Relaxed structures from a DFT study of MeSO3H adsorbed on 4H-SiC(0001), with one OH on each top Si atom

They can include metastable forms and reference structures, such as a clean host or a free molecule. Learned potentials proposed many of the starting structures, and made any amorphous part.

A slab (C49H28O15SSi48), relaxed in r2SCAN+rVV10 with the first 36 atoms held:
141
Lattice="10.6518 0 0 -5.3259 9.2248 0 0 0 32" pbc="T T F"
H 0 0 5
H 5.326 0 5
H 2.663 1.538 5
H 7.989 1.538 5
H 0 3.075 5
H 5.326 3.075 5
H -2.663 4.613 5
H 2.663 4.613 5
H 0 6.15 5
H 5.326 6.15 5
H -2.663 7.688 5
H 2.663 7.688 5
C 0 0 6.098
C 5.326 0 6.098
C 2.663 1.537 6.098
C 7.989 1.537 6.098
C 0 3.075 6.098
C 5.326 3.075 6.098
C -2.663 4.612 6.098
C 2.663 4.612 6.098
C 0 6.15 6.098
C 5.326 6.15 6.098
C -2.663 7.687 6.098
C 2.663 7.687 6.098
Si 3.551 0 6.729
Si 8.877 0 6.729
Si 0.888 1.537 6.729
Si 6.213 1.537 6.729
Si -1.775 3.075 6.729
Si 3.551 3.075 6.729
Si 0.888 4.612 6.729
Si 6.213 4.612 6.729
Si -1.775 6.15 6.729
Si 3.551 6.15 6.729
Si -4.438 7.687 6.729
Si 0.888 7.687 6.729
C 3.551 0.001 8.616
C 8.877 0.001 8.616
C 0.887 1.538 8.618
C 6.214 1.536 8.616
C -1.775 3.076 8.618
C 3.551 3.076 8.615
C 0.888 4.611 8.617
C 6.215 4.611 8.617
C -1.775 6.151 8.618
C 3.551 6.151 8.616
C -4.438 7.687 8.617
C 0.887 7.685 8.618
Si 0 -0.001 9.246
Si 2.663 1.539 9.245
Si 7.989 1.538 9.246
Si -0.001 3.075 9.249
Si 5.326 3.073 9.244
Si -2.661 4.614 9.248
Si 2.664 4.614 9.244
Si -0.001 6.147 9.249
Si 5.326 6.149 9.245
Si -2.662 7.689 9.246
Si 2.663 7.688 9.246
Si 0 9.222 9.246
C 2.663 1.542 11.127
C 7.99 1.54 11.129
C -0.001 3.074 11.135
C 5.326 3.07 11.126
C -2.661 4.616 11.133
C 2.664 4.616 11.125
C 0 6.144 11.134
C 5.327 6.146 11.127
C -2.662 7.692 11.129
C 2.663 7.691 11.128
C 0 9.22 11.128
C 5.326 9.222 11.129
Si 1.776 0.007 11.764
Si 7.101 0.004 11.764
Si 4.438 1.531 11.761
Si 9.765 1.532 11.767
Si 1.778 3.082 11.763
Si 7.1 3.078 11.76
Si -0.887 4.608 11.779
Si 4.439 4.606 11.76
Si -3.55 6.157 11.76
Si 1.777 6.154 11.764
Si -0.886 7.681 11.766
Si 4.438 7.682 11.761
C 4.443 1.522 13.649
C 7.104 3.086 13.649
C 4.445 4.597 13.65
C 1.783 6.162 13.649
C 1.78 0.018 13.655
C 7.106 0.013 13.657
C 9.77 1.522 13.659
C 1.783 3.092 13.65
C -0.885 4.6 13.69
C -3.545 6.168 13.652
C -0.882 7.674 13.657
C 4.445 7.673 13.652
Si 2.677 1.559 14.264
Si 8 1.552 14.263
Si 0.02 3.051 14.273
Si 5.335 3.055 14.262
Si -2.666 4.627 14.252
Si 2.677 4.631 14.265
Si 0.02 6.145 14.285
Si 5.335 6.133 14.253
Si -2.649 7.71 14.261
Si 2.676 7.701 14.264
Si -5.313 9.206 14.267
Si 0.011 9.21 14.266
O 2.791 1.631 15.911
O 8.107 1.637 15.907
O 0.185 2.971 15.911
O 5.426 2.981 15.91
O -2.721 4.718 15.921
O 2.81 4.691 15.909
O 0.237 6.133 15.908
O 5.453 6.05 15.906
O -2.534 7.774 15.907
O 2.814 7.771 15.908
O -5.213 9.129 15.914
O 0.112 9.161 15.915
H 7.126 5.192 16.216
H 7.271 1.872 16.339
H 2.007 2.023 16.328
H 4.615 2.627 16.309
H 4.656 5.68 16.32
H -3.327 8.122 16.343
H 4.631 8.779 16.323
H -0.704 8.858 16.341
H -0.545 2.583 16.414
H 2.007 4.991 16.366
H 1.985 7.999 16.355
H -0.482 6.16 16.565
H -2.137 4.043 17.155
O -1.756 3.621 18.006
O -1.179 5.985 18.265
S -0.937 4.674 18.825
O 0.411 4.221 18.973
H -2.776 4.888 20.276
C -1.739 4.585 20.393
H -1.667 3.562 20.754
H -1.21 5.263 21.06

A slab (C49H28O15SSi48), relaxed in r2SCAN+rVV10 with the first 36 atoms held:
141
Lattice="10.6518 0 0 -5.3259 9.2248 0 0 0 32" pbc="T T F"
H 0 0 5
H 5.326 0 5
H 2.663 1.538 5
H 7.989 1.538 5
H 0 3.075 5
H 5.326 3.075 5
H -2.663 4.613 5
H 2.663 4.613 5
H 0 6.15 5
H 5.326 6.15 5
H -2.663 7.688 5
H 2.663 7.688 5
C 0 0 6.098
C 5.326 0 6.098
C 2.663 1.537 6.098
C 7.989 1.537 6.098
C 0 3.075 6.098
C 5.326 3.075 6.098
C -2.663 4.612 6.098
C 2.663 4.612 6.098
C 0 6.15 6.098
C 5.326 6.15 6.098
C -2.663 7.687 6.098
C 2.663 7.687 6.098
Si 3.551 0 6.729
Si 8.877 0 6.729
Si 0.888 1.537 6.729
Si 6.213 1.537 6.729
Si -1.775 3.075 6.729
Si 3.551 3.075 6.729
Si 0.888 4.612 6.729
Si 6.213 4.612 6.729
Si -1.775 6.15 6.729
Si 3.551 6.15 6.729
Si -4.438 7.687 6.729
Si 0.888 7.687 6.729
C 3.551 0.002 8.616
C 8.877 0.001 8.617
C 0.887 1.537 8.617
C 6.214 1.536 8.617
C -1.775 3.076 8.617
C 3.551 3.076 8.617
C 0.888 4.611 8.617
C 6.214 4.611 8.617
C -1.775 6.151 8.617
C 3.551 6.151 8.616
C -4.438 7.686 8.616
C 0.887 7.686 8.618
Si 2.663 1.539 9.246
Si 7.989 1.539 9.246
Si 0 3.074 9.247
Si 5.327 3.073 9.246
Si -2.662 4.613 9.247
Si 2.663 4.614 9.246
Si 0 6.148 9.248
Si 5.326 6.149 9.245
Si -2.662 7.689 9.245
Si 2.663 7.688 9.246
Si -5.326 9.223 9.246
Si 0 9.223 9.246
C 2.663 1.542 11.128
C 7.99 1.541 11.129
C 0 3.073 11.131
C 5.327 3.071 11.13
C -2.662 4.615 11.132
C 2.663 4.616 11.128
C -0.001 6.145 11.133
C 5.326 6.147 11.127
C -2.662 7.692 11.127
C 2.663 7.69 11.129
C 0 9.221 11.129
C 5.326 9.22 11.129
Si 1.775 0.006 11.763
Si 7.102 0.005 11.764
Si 4.438 1.532 11.764
Si 9.765 1.532 11.764
Si 1.776 3.081 11.765
Si 7.102 3.078 11.766
Si -0.888 4.606 11.77
Si 4.438 4.607 11.762
Si -3.55 6.157 11.759
Si 1.776 6.154 11.765
Si -0.887 7.683 11.764
Si 4.438 7.681 11.764
C 4.443 4.599 13.65
C -3.544 6.167 13.647
C 1.78 0.016 13.654
C 7.106 0.012 13.654
C 4.442 1.522 13.653
C 9.77 1.521 13.651
C 1.78 3.091 13.656
C 7.107 3.085 13.66
C -0.884 4.598 13.674
C 1.78 6.163 13.656
C -0.882 7.675 13.656
C 4.443 7.67 13.657
Si 8.002 1.546 14.271
Si 2.675 1.556 14.266
Si 0.013 3.05 14.271
Si 5.333 3.058 14.268
Si -2.661 4.629 14.252
Si 2.677 4.63 14.266
Si 0.015 6.139 14.266
Si 5.337 6.13 14.259
Si -2.65 7.708 14.261
Si 2.675 7.703 14.268
Si -5.314 9.206 14.264
Si 0.014 9.212 14.263
O 2.779 1.618 15.913
O 8.186 1.581 15.902
O 0.107 2.967 15.92
O 5.442 3.029 15.902
O 2.784 4.694 15.912
O -2.651 4.756 15.923
O 0.149 6.097 15.915
O 5.489 6.057 15.905
O -2.542 7.769 15.91
O 2.783 7.766 15.915
O -5.204 9.131 15.912
O 0.149 9.164 15.908
H 7.173 5.178 16.242
H 1.987 1.994 16.328
H -0.615 2.462 16.328
H 1.998 5.067 16.338
H -3.348 8.107 16.331
H 1.974 8.09 16.34
H 4.639 8.79 16.326
H 4.673 2.685 16.376
H 4.749 5.637 16.369
H -0.681 5.951 16.385
H -0.669 8.934 16.37
H 7.418 1.627 16.498
H -2.187 3.962 17.205
O -1.994 3.552 18.111
O 6.839 1.912 18.385
O 6.395 4.325 18.682
S 7.292 3.212 18.808
H 8.627 2.315 20.52
C 7.86 3.083 20.472
H 8.247 4.05 20.784
H 6.997 2.8 21.072

A slab (C49H28O15SSi48), relaxed in r2SCAN+rVV10 with the first 36 atoms held:
141
Lattice="10.6518 0 0 -5.3259 9.2248 0 0 0 32" pbc="T T F"
H 0 0 5
H 5.326 0 5
H 2.663 1.538 5
H 7.989 1.538 5
H 0 3.075 5
H 5.326 3.075 5
H -2.663 4.613 5
H 2.663 4.613 5
H 0 6.15 5
H 5.326 6.15 5
H -2.663 7.688 5
H 2.663 7.688 5
C 0 0 6.098
C 5.326 0 6.098
C 2.663 1.537 6.098
C 7.989 1.537 6.098
C 0 3.075 6.098
C 5.326 3.075 6.098
C -2.663 4.612 6.098
C 2.663 4.612 6.098
C 0 6.15 6.098
C 5.326 6.15 6.098
C -2.663 7.687 6.098
C 2.663 7.687 6.098
Si 3.551 0 6.729
Si 8.877 0 6.729
Si 0.888 1.537 6.729
Si 6.213 1.537 6.729
Si -1.775 3.075 6.729
Si 3.551 3.075 6.729
Si 0.888 4.612 6.729
Si 6.213 4.612 6.729
Si -1.775 6.15 6.729
Si 3.551 6.15 6.729
Si -4.438 7.687 6.729
Si 0.888 7.687 6.729
C 3.551 0.001 8.616
C 8.877 0.001 8.616
C 0.887 1.538 8.618
C 6.214 1.536 8.617
C -1.775 3.076 8.618
C 3.551 3.076 8.615
C 0.888 4.611 8.617
C 6.215 4.611 8.617
C -1.775 6.151 8.618
C 3.551 6.151 8.616
C -4.438 7.687 8.617
C 0.887 7.685 8.618
Si 0 -0.001 9.246
Si 2.663 1.539 9.245
Si 7.989 1.538 9.246
Si -0.001 3.075 9.249
Si 5.326 3.073 9.244
Si -2.661 4.614 9.248
Si 2.664 4.614 9.244
Si -0.001 6.147 9.249
Si 5.326 6.149 9.245
Si -2.662 7.689 9.246
Si 2.663 7.688 9.246
Si 0 9.222 9.246
C 2.663 1.542 11.127
C 7.99 1.54 11.129
C -0.001 3.074 11.135
C 5.326 3.07 11.126
C -2.661 4.616 11.133
C 2.664 4.616 11.125
C -0.001 6.144 11.134
C 5.327 6.146 11.127
C -2.662 7.692 11.129
C 2.663 7.691 11.128
C 0 9.22 11.128
C 5.326 9.222 11.129
Si 1.775 0.007 11.764
Si 7.101 0.004 11.764
Si 4.438 1.531 11.761
Si 9.765 1.532 11.767
Si 1.777 3.082 11.763
Si 7.1 3.078 11.76
Si -0.888 4.608 11.779
Si 4.439 4.606 11.76
Si -3.55 6.158 11.76
Si 1.777 6.154 11.764
Si -0.886 7.681 11.767
Si 4.438 7.682 11.761
C 4.443 1.522 13.649
C 7.104 3.086 13.649
C 4.445 4.597 13.649
C 1.783 6.162 13.649
C 1.78 0.018 13.656
C 7.106 0.013 13.656
C 9.77 1.522 13.659
C 1.783 3.093 13.651
C -0.885 4.6 13.69
C -3.545 6.168 13.651
C -0.882 7.673 13.658
C 4.444 7.673 13.652
Si 2.677 1.559 14.264
Si 8 1.552 14.262
Si 0.019 3.051 14.274
Si 5.335 3.055 14.262
Si -2.667 4.626 14.252
Si 2.677 4.631 14.264
Si 0.02 6.144 14.286
Si 5.335 6.133 14.252
Si -2.649 7.71 14.261
Si 2.676 7.701 14.264
Si -5.314 9.206 14.267
Si 0.011 9.21 14.267
O 2.791 1.631 15.911
O 8.106 1.635 15.907
O 0.182 2.972 15.912
O 5.425 2.981 15.91
O -2.722 4.718 15.921
O 2.808 4.694 15.909
O 0.239 6.131 15.908
O 5.453 6.05 15.906
O -2.535 7.774 15.907
O 2.813 7.772 15.908
O -5.213 9.129 15.914
O 0.113 9.161 15.915
H 7.125 5.193 16.214
H 7.271 1.868 16.34
H 2.007 2.023 16.329
H 4.615 2.625 16.309
H 4.656 5.679 16.319
H -3.327 8.124 16.343
H 4.631 8.78 16.324
H -0.702 8.854 16.341
H -0.548 2.581 16.413
H 2.007 5.005 16.359
H 1.985 8.007 16.353
H -0.477 6.143 16.569
H -2.149 4.034 17.157
O -1.774 3.608 18.008
O -1.177 5.968 18.262
S -0.969 4.66 18.842
O 0.366 4.189 19.037
H 7.801 4.915 20.232
C -1.822 4.6 20.386
H -1.775 3.58 20.76
H -1.305 5.279 21.061
